Relaxed point defects in La3YTi2O10 (Pm)

Each is one defect in a periodic cell, named by the atoms that it adds and removes. Nearby atoms may have rearranged, and its site needn't be the most stable one. Unless it was free, the lattice is the bulk crystal's, which may come from another functional.

One interstitial He atom (HeLa6O20Ti4Y2), relaxed in r2SCAN with the lattice free:
33
Lattice="5.7112 0 10.055 0.483 3.8562 -10.076 -0.966 0 20.1519" pbc="T T T"
O 1.422 1.947 -2.459
O 0.824 1.947 1.687
O 5.275 1.947 4.084
La 1.36 1.947 5.116
O 0.195 0.007 5.993
O 3.512 1.947 6.115
O 0.915 1.947 7.616
Ti 0.433 0.003 7.863
La 3.336 1.947 8.477
O 4.976 3.849 8.498
O 1.942 0.017 9.1
He -0.384 1.947 9.795
O 3.332 1.947 11.029
La 1.977 0.011 11.62
O 0.405 1.947 12.019
Ti 4.817 1.947 12.26
O 4.384 0.019 12.509
O 1.895 0.001 14.035
O 4.846 1.947 14.13
Y 3.909 0.031 14.954
La 0.87 1.947 15.117
O -0.288 0.031 16.069
O 3.025 1.947 16.164
Ti -0.05 0.035 17.939
La 2.844 1.947 18.551
O 1.459 0.021 19.176
O 2.871 1.947 21.104
La 1.494 0.028 21.696
Ti 4.34 1.947 22.389
O 3.901 0.02 22.585
O 1.412 0.038 24.11
Y 3.426 0.008 25.03
O 4.01 0.046 28.65
